Relaxed point defects in MnNi15Zn4 (P4/mmm)

Each is one defect in a periodic cell, named by the atoms that it adds and removes. Nearby atoms may have rearranged, and its site needn't be the most stable one. Unless it was free, the lattice is the bulk crystal's, which may come from another functional.

One interstitial P atom (Mn5Ni75PZn20, net moment 50.2 μB), relaxed in r2SCAN with the lattice free:
101
Lattice="7.1169 -3.5585 0 10.6754 3.5585 0 21.3507 7.1169 17.6949" pbc="T T T"
Ni 5.34 -0.001 1.746
Ni 12.456 -0.003 1.745
Ni 16.016 0.001 1.745
Ni 7.121 1.778 1.745
Ni 10.678 1.778 1.746
Ni 14.234 1.779 1.745
Ni 7.123 -1.78 1.755
Ni 10.674 -1.78 1.755
Ni 8.899 -0.004 1.755
Ni 12.457 3.561 1.755
Zn 7.115 0.002 3.504
Zn 10.681 0.004 3.504
Zn 14.236 -0.001 3.499
Ni 5.346 1.779 3.484
Ni 8.898 1.785 3.484
Ni 12.457 1.772 3.484
Ni 16.009 1.778 3.484
Ni 19.574 1.778 3.514
Zn 10.675 3.553 3.504
Zn 14.241 3.554 3.504
Ni 12.464 0.003 5.244
Ni 16.008 -0.005 5.244
Ni 7.115 1.786 5.244
Ni 14.24 1.771 5.244
Ni 17.752 1.773 5.224
Ni 21.396 1.784 5.224
Ni 12.463 3.515 5.224
Ni 19.568 3.6 5.224
Ni 10.678 1.778 5.25
Ni 16.015 3.558 5.25
Ni 19.574 1.778 6.791
Zn 14.236 -0.001 7.026
Ni 12.478 1.75 6.995
Ni 15.987 1.757 6.995
Ni 23.161 1.799 6.995
Zn 10.671 3.533 7.027
Zn 14.261 3.551 7.027
Zn 17.77 3.564 7.027
Zn 21.36 3.582 7.027
Ni 19.553 5.365 6.995
Ni 14.334 1.734 8.842
Ni 17.527 1.73 8.842
P 19.574 1.778 8.842
Ni 21.621 1.827 8.842
Ni 12.505 3.29 8.842
Ni 26.646 3.46 8.842
Ni 16.015 3.558 8.842
Ni 23.177 3.656 8.842
Ni 19.525 3.825 8.842
Ni 21.353 5.337 8.842
Ni 17.697 5.381 8.842
Ni 23.161 1.799 10.69
Zn 17.77 3.564 10.657
Zn 21.36 3.582 10.657
Zn 24.912 3.558 10.659
Ni 23.153 5.308 10.69
Ni 26.662 5.316 10.69
Ni 19.553 5.365 10.69
Zn 21.346 7.092 10.657
Zn 24.936 7.109 10.657
Ni 19.574 1.778 10.894
Ni 23.14 3.562 12.44
Ni 26.683 3.554 12.44
Ni 17.791 5.344 12.44
Ni 21.353 5.337 12.434
Ni 24.916 5.329 12.44
Ni 26.691 7.116 12.434
Ni 19.568 3.6 12.46
Ni 28.427 5.331 12.46
Ni 32.071 5.343 12.46
Ni 23.138 7.073 12.46
Zn 24.912 3.558 14.186
Ni 19.573 5.343 14.2
Ni 23.133 5.33 14.2
Ni 26.684 5.336 14.2
Ni 30.249 5.337 14.17
Zn 21.35 7.111 14.181
Zn 24.916 7.113 14.181
Zn 28.465 7.119 14.181
Zn 32.032 7.121 14.181
Ni 26.697 8.896 14.2
Ni 26.691 3.559 15.94
Ni 24.91 5.337 15.94
Ni 28.473 5.337 15.93
Ni 32.025 5.337 15.93
Ni 23.132 7.119 15.93
Ni 26.691 7.116 15.938
Ni 30.249 7.113 15.93
Ni 33.807 7.114 15.94
Ni 28.472 8.895 15.94
Ni 32.028 8.895 15.938
Mn 28.472 3.561 17.69
Ni 26.693 5.339 17.69
Ni 30.249 5.337 17.69
Mn 24.908 7.118 17.69
Mn 28.473 7.114 17.69
Mn 32.027 7.113 17.69
Mn 35.587 7.116 17.69
Ni 26.688 8.893 17.69
Ni 30.251 8.893 17.69
Ni 33.805 8.898 17.69
